Relaxed structures from a DFT study of AlClI3 adsorbed on Al-terminated θ-CuAl2(001)

They can include metastable forms and reference structures, such as a clean host or a free molecule. Learned potentials proposed many of the starting structures, and made any amorphous part.

A slab (Al65ClCu24I3), relaxed in rev-vdW-DF2 with the first 48 atoms held:
93
Lattice="12.0884 0 0 0 12.0884 0 0 0 27.5" pbc="T T F"
Al 3.979 0.957 6
Al 10.023 0.957 6
Al 0.957 2.065 6
Al 7.001 2.065 6
Al 5.088 3.979 6
Al 11.132 3.979 6
Al 2.065 5.088 6
Al 8.11 5.088 6
Al 3.979 7.001 6
Al 10.023 7.001 6
Al 0.957 8.11 6
Al 7.001 8.11 6
Al 5.088 10.023 6
Al 11.132 10.023 6
Al 2.065 11.132 6
Al 8.11 11.132 6
Cu 0 0 7.218
Cu 6.044 0 7.218
Cu 3.022 3.022 7.218
Cu 9.066 3.022 7.218
Cu 0 6.044 7.218
Cu 6.044 6.044 7.218
Cu 3.022 9.066 7.218
Cu 9.066 9.066 7.218
Al 2.065 0.957 8.435
Al 8.11 0.957 8.435
Al 5.088 2.065 8.435
Al 11.132 2.065 8.435
Al 0.957 3.979 8.435
Al 7.001 3.979 8.435
Al 3.979 5.088 8.435
Al 10.023 5.088 8.435
Al 2.065 7.001 8.435
Al 8.11 7.001 8.435
Al 5.088 8.11 8.435
Al 11.132 8.11 8.435
Al 0.957 10.023 8.435
Al 7.001 10.023 8.435
Al 3.979 11.132 8.435
Al 10.023 11.132 8.435
Cu 0 0 9.653
Cu 6.044 0 9.653
Cu 3.022 3.022 9.653
Cu 9.066 3.022 9.653
Cu 0 6.044 9.653
Cu 6.044 6.044 9.653
Cu 3.022 9.066 9.653
Cu 9.066 9.066 9.653
Al 3.968 0.949 10.827
Al 9.993 0.973 10.829
Al 0.936 2.062 10.788
Al 7.017 2.066 10.833
Al 5.124 3.961 10.777
Al 11.138 3.954 10.796
Al 2.088 5.081 10.832
Al 3.982 6.995 10.821
Al 10.003 6.989 10.768
Al 0.941 8.115 10.814
Al 6.996 8.124 10.801
Al 5.112 10.021 10.813
Al 11.117 10.013 10.83
Al 2.063 11.136 10.827
Al 8.092 11.157 10.83
Al 8.101 5.104 10.879
Cu 6.039 0.017 12.142
Cu 3.015 3.006 12.126
Cu 0.049 6.014 12.115
Cu 6.062 6.061 12.094
Cu 3.026 9.064 12.134
Cu 9.029 9.086 12.145
Cu 12.047 12.073 12.139
Cu 9.069 3.072 12.157
Al 0.803 3.787 13.031
Al 10.012 5.215 13.031
Al 5.224 8.24 13.043
Al 9.836 11.3 13.002
Al 2.045 0.924 13.12
Al 5.186 2.222 13.055
Al 4.026 5.068 13.125
Al 2.162 6.924 13.086
Al 11.068 8.029 13.143
Al 0.852 9.908 13.081
Al 3.938 11.172 13.111
Al 8.061 7.045 13.25
Al 7.892 1.22 13.333
Al 10.998 1.941 13.376
Al 7.056 4.125 13.37
Al 7.073 10.136 13.362
I 7.443 5.535 15.724
Al 8.007 1.029 15.86
I 10.682 1.522 16.139
I 7.598 10.424 16.105
Cl 7.028 1.889 17.545

A slab (Al65ClCu24I3), relaxed in rev-vdW-DF2 with the first 48 atoms held:
93
Lattice="12.0884 0 0 0 12.0884 0 0 0 27.5" pbc="T T F"
Al 3.979 0.957 6
Al 10.023 0.957 6
Al 0.957 2.065 6
Al 7.001 2.065 6
Al 5.088 3.979 6
Al 11.132 3.979 6
Al 2.065 5.088 6
Al 8.11 5.088 6
Al 3.979 7.001 6
Al 10.023 7.001 6
Al 0.957 8.11 6
Al 7.001 8.11 6
Al 5.088 10.023 6
Al 11.132 10.023 6
Al 2.065 11.132 6
Al 8.11 11.132 6
Cu 0 0 7.218
Cu 6.044 0 7.218
Cu 3.022 3.022 7.218
Cu 9.066 3.022 7.218
Cu 0 6.044 7.218
Cu 6.044 6.044 7.218
Cu 3.022 9.066 7.218
Cu 9.066 9.066 7.218
Al 2.065 0.957 8.435
Al 8.11 0.957 8.435
Al 5.088 2.065 8.435
Al 11.132 2.065 8.435
Al 0.957 3.979 8.435
Al 7.001 3.979 8.435
Al 3.979 5.088 8.435
Al 10.023 5.088 8.435
Al 2.065 7.001 8.435
Al 8.11 7.001 8.435
Al 5.088 8.11 8.435
Al 11.132 8.11 8.435
Al 0.957 10.023 8.435
Al 7.001 10.023 8.435
Al 3.979 11.132 8.435
Al 10.023 11.132 8.435
Cu 0 0 9.653
Cu 6.044 0 9.653
Cu 3.022 3.022 9.653
Cu 9.066 3.022 9.653
Cu 0 6.044 9.653
Cu 6.044 6.044 9.653
Cu 3.022 9.066 9.653
Cu 9.066 9.066 9.653
Al 3.982 0.94 10.833
Al 10.004 0.946 10.798
Al 0.946 2.072 10.817
Al 6.996 2.086 10.786
Al 5.112 3.97 10.789
Al 11.131 3.981 10.814
Al 2.08 5.109 10.808
Al 9.999 7.014 10.843
Al 0.947 8.108 10.796
Al 6.986 8.117 10.825
Al 5.101 10.001 10.79
Al 11.14 9.993 10.794
Al 2.077 11.115 10.846
Al 8.106 11.134 10.845
Al 8.091 5.1 10.863
Al 3.987 7.008 10.851
Cu 6.059 0.006 12.123
Cu 3.032 3.002 12.125
Cu 9.043 3.062 12.131
Cu 6.024 6.034 12.121
Cu 12.061 6.071 12.142
Cu 9.06 9.095 12.116
Cu 0.017 12.065 12.13
Cu 3.023 9.037 12.15
Al 5.261 2.224 13.022
Al 9.934 5.19 13.043
Al 0.783 9.825 13.039
Al 2.147 0.871 13.086
Al 8.146 0.976 13.101
Al 11.144 2.08 13.098
Al 0.924 3.946 13.093
Al 3.958 5.08 13.109
Al 2.076 6.938 13.109
Al 4.011 11.101 13.138
Al 9.996 11.183 13.091
Al 8.021 7.069 13.157
Al 6.935 10.009 13.186
Al 5.059 8.069 13.299
Al 10.944 8.002 13.428
Al 7.108 4.12 13.459
Al 7.471 8.059 15.44
Cl 7.481 4.407 15.604
I 4.839 7.462 16.084
I 10.418 7.747 16.099
I 7.464 10.659 16.058

A slab (Al65ClCu24I3), relaxed in rev-vdW-DF2 with the first 48 atoms held:
93
Lattice="12.0884 0 0 0 12.0884 0 0 0 27.5" pbc="T T F"
Al 3.979 0.957 6
Al 10.023 0.957 6
Al 0.957 2.065 6
Al 7.001 2.065 6
Al 5.088 3.979 6
Al 11.132 3.979 6
Al 2.065 5.088 6
Al 8.11 5.088 6
Al 3.979 7.001 6
Al 10.023 7.001 6
Al 0.957 8.11 6
Al 7.001 8.11 6
Al 5.088 10.023 6
Al 11.132 10.023 6
Al 2.065 11.132 6
Al 8.11 11.132 6
Cu 0 0 7.218
Cu 6.044 0 7.218
Cu 3.022 3.022 7.218
Cu 9.066 3.022 7.218
Cu 0 6.044 7.218
Cu 6.044 6.044 7.218
Cu 3.022 9.066 7.218
Cu 9.066 9.066 7.218
Al 2.065 0.957 8.435
Al 8.11 0.957 8.435
Al 5.088 2.065 8.435
Al 11.132 2.065 8.435
Al 0.957 3.979 8.435
Al 7.001 3.979 8.435
Al 3.979 5.088 8.435
Al 10.023 5.088 8.435
Al 2.065 7.001 8.435
Al 8.11 7.001 8.435
Al 5.088 8.11 8.435
Al 11.132 8.11 8.435
Al 0.957 10.023 8.435
Al 7.001 10.023 8.435
Al 3.979 11.132 8.435
Al 10.023 11.132 8.435
Cu 0 0 9.653
Cu 6.044 0 9.653
Cu 3.022 3.022 9.653
Cu 9.066 3.022 9.653
Cu 0 6.044 9.653
Cu 6.044 6.044 9.653
Cu 3.022 9.066 9.653
Cu 9.066 9.066 9.653
Al 3.958 0.938 10.798
Al 10.017 0.939 10.814
Al 0.941 2.088 10.801
Al 6.987 2.079 10.814
Al 5.091 3.975 10.825
Al 11.139 3.981 10.817
Al 2.067 5.118 10.797
Al 8.128 5.108 10.798
Al 3.948 7 10.797
Al 10.027 7.01 10.845
Al 0.945 8.121 10.816
Al 6.978 8.126 10.801
Al 5.085 10.015 10.817
Al 11.155 10 10.807
Al 2.056 11.128 10.845
Al 8.128 11.138 10.814
Cu 0.01 0.003 12.117
Cu 3.024 3.047 12.117
Cu 9.068 3.01 12.121
Cu 6.019 6.043 12.117
Cu 9.063 9.056 12.117
Cu 6.056 12.087 12.121
Cu 12.073 6.08 12.152
Cu 2.986 9.082 12.152
Al 3.848 5.218 13.024
Al 8.169 0.897 13.085
Al 2.108 0.96 13.075
Al 5.115 2.093 13.094
Al 11.181 2.107 13.088
Al 0.935 3.981 13.098
Al 6.973 3.951 13.094
Al 9.969 5.107 13.093
Al 8.106 6.959 13.075
Al 5.085 8.131 13.099
Al 6.959 9.974 13.088
Al 10.028 11.127 13.112
Al 3.959 11.185 13.093
Al 11.124 8.159 13.206
Al 0.908 10.031 13.207
Al 1.976 7.091 13.26
I 10.19 7.971 16.077
I 1.08 10.962 16.078
I 2.085 6.983 16.177
Al 0.364 8.696 17.104
Cl 0.316 8.743 19.209

A slab (Al65ClCu24I3), relaxed in rev-vdW-DF2 with the first 48 atoms held:
93
Lattice="12.0884 0 0 0 12.0884 0 0 0 27.5" pbc="T T F"
Al 3.979 0.957 6
Al 10.023 0.957 6
Al 0.957 2.065 6
Al 7.001 2.065 6
Al 5.088 3.979 6
Al 11.132 3.979 6
Al 2.065 5.088 6
Al 8.11 5.088 6
Al 3.979 7.001 6
Al 10.023 7.001 6
Al 0.957 8.11 6
Al 7.001 8.11 6
Al 5.088 10.023 6
Al 11.132 10.023 6
Al 2.065 11.132 6
Al 8.11 11.132 6
Cu 0 0 7.218
Cu 6.044 0 7.218
Cu 3.022 3.022 7.218
Cu 9.066 3.022 7.218
Cu 0 6.044 7.218
Cu 6.044 6.044 7.218
Cu 3.022 9.066 7.218
Cu 9.066 9.066 7.218
Al 2.065 0.957 8.435
Al 8.11 0.957 8.435
Al 5.088 2.065 8.435
Al 11.132 2.065 8.435
Al 0.957 3.979 8.435
Al 7.001 3.979 8.435
Al 3.979 5.088 8.435
Al 10.023 5.088 8.435
Al 2.065 7.001 8.435
Al 8.11 7.001 8.435
Al 5.088 8.11 8.435
Al 11.132 8.11 8.435
Al 0.957 10.023 8.435
Al 7.001 10.023 8.435
Al 3.979 11.132 8.435
Al 10.023 11.132 8.435
Cu 0 0 9.653
Cu 6.044 0 9.653
Cu 3.022 3.022 9.653
Cu 9.066 3.022 9.653
Cu 0 6.044 9.653
Cu 6.044 6.044 9.653
Cu 3.022 9.066 9.653
Cu 9.066 9.066 9.653
Al 3.946 0.941 10.794
Al 10.003 0.939 10.804
Al 6.952 2.089 10.81
Al 5.057 3.994 10.831
Al 11.146 3.956 10.788
Al 2.099 5.117 10.846
Al 8.106 5.094 10.823
Al 10.003 6.984 10.808
Al 0.961 8.118 10.815
Al 6.969 8.13 10.808
Al 5.073 10.023 10.836
Al 11.152 10.014 10.809
Al 2.072 11.141 10.808
Al 8.1 11.129 10.825
Al 0.958 2.053 10.886
Al 3.987 6.995 10.894
Cu 0.015 0.022 12.133
Cu 6.018 0.008 12.125
Cu 2.967 2.997 12.117
Cu 9.02 3.021 12.12
Cu 6.037 6.062 12.123
Cu 12.083 6.061 12.1
Cu 9.058 9.065 12.122
Cu 3.038 9.04 12.168
Al 8.135 0.904 13.086
Al 5.028 2.065 13.131
Al 11.105 2.108 13.102
Al 6.905 3.93 13.094
Al 0.872 3.963 13.101
Al 10.03 5.077 13.121
Al 8.161 6.942 13.089
Al 11.167 8.173 13.073
Al 6.901 9.949 13.059
Al 0.952 10.043 13.125
Al 10.011 11.156 13.104
Al 3.843 11.252 13.066
Al 3.996 4.993 13.175
Al 1.971 7.034 13.223
Al 5.088 8.068 13.305
Al 1.978 1.034 13.42
Al 3.842 5.677 15.652
Cl 5.01 7.672 15.657
I 1.446 1.645 15.912
I 1.413 6.778 16.017
I 4.628 4.369 17.649

A slab (Al65ClCu24I3), relaxed in rev-vdW-DF2 with the first 48 atoms held:
93
Lattice="12.0884 0 0 0 12.0884 0 0 0 27.5" pbc="T T F"
Al 3.979 0.957 6
Al 10.023 0.957 6
Al 0.957 2.065 6
Al 7.001 2.065 6
Al 5.088 3.979 6
Al 11.132 3.979 6
Al 2.065 5.088 6
Al 8.11 5.088 6
Al 3.979 7.001 6
Al 10.023 7.001 6
Al 0.957 8.11 6
Al 7.001 8.11 6
Al 5.088 10.023 6
Al 11.132 10.023 6
Al 2.065 11.132 6
Al 8.11 11.132 6
Cu 0 0 7.218
Cu 6.044 0 7.218
Cu 3.022 3.022 7.218
Cu 9.066 3.022 7.218
Cu 0 6.044 7.218
Cu 6.044 6.044 7.218
Cu 3.022 9.066 7.218
Cu 9.066 9.066 7.218
Al 2.065 0.957 8.435
Al 8.11 0.957 8.435
Al 5.088 2.065 8.435
Al 11.132 2.065 8.435
Al 0.957 3.979 8.435
Al 7.001 3.979 8.435
Al 3.979 5.088 8.435
Al 10.023 5.088 8.435
Al 2.065 7.001 8.435
Al 8.11 7.001 8.435
Al 5.088 8.11 8.435
Al 11.132 8.11 8.435
Al 0.957 10.023 8.435
Al 7.001 10.023 8.435
Al 3.979 11.132 8.435
Al 10.023 11.132 8.435
Cu 0 0 9.653
Cu 6.044 0 9.653
Cu 3.022 3.022 9.653
Cu 9.066 3.022 9.653
Cu 0 6.044 9.653
Cu 6.044 6.044 9.653
Cu 3.022 9.066 9.653
Cu 9.066 9.066 9.653
Al 10.013 0.948 10.809
Al 3.96 0.952 10.814
Al 0.948 2.076 10.796
Al 6.973 2.093 10.798
Al 5.071 3.996 10.839
Al 11.161 3.968 10.838
Al 8.115 5.105 10.82
Al 10.012 6.984 10.808
Al 0.984 8.085 10.829
Al 6.988 8.114 10.803
Al 5.101 9.996 10.819
Al 11.162 9.986 10.808
Al 2.079 11.139 10.811
Al 8.113 11.136 10.819
Al 2.075 5.113 10.882
Al 3.959 6.997 10.899
Cu 3.003 3.046 12.149
Cu 9.08 3.034 12.127
Cu 0.005 6.022 12.101
Cu 3.05 9.062 12.114
Cu 9.09 9.059 12.117
Cu 0.003 12.05 12.114
Cu 6.036 12.079 12.12
Cu 6.013 6.06 12.159
Al 11.22 2.092 13.031
Al 6.947 9.929 13.044
Al 8.122 0.946 13.098
Al 2.042 0.969 13.132
Al 5.122 2.079 13.088
Al 6.984 3.941 13.093
Al 9.992 5.146 13.129
Al 8.114 6.996 13.121
Al 11.172 8.1 13.109
Al 0.952 9.964 13.104
Al 3.907 11.195 13.086
Al 9.971 11.177 13.081
Al 1.993 7.048 13.223
Al 0.953 4.003 13.277
Al 4.025 5.02 13.262
Al 5.06 8.114 13.301
Cl 4.631 8.177 15.563
Al 2.669 6.738 15.737
I 0.471 4.526 15.848
I 4.39 4.62 16.01
I 1.803 7.754 17.891
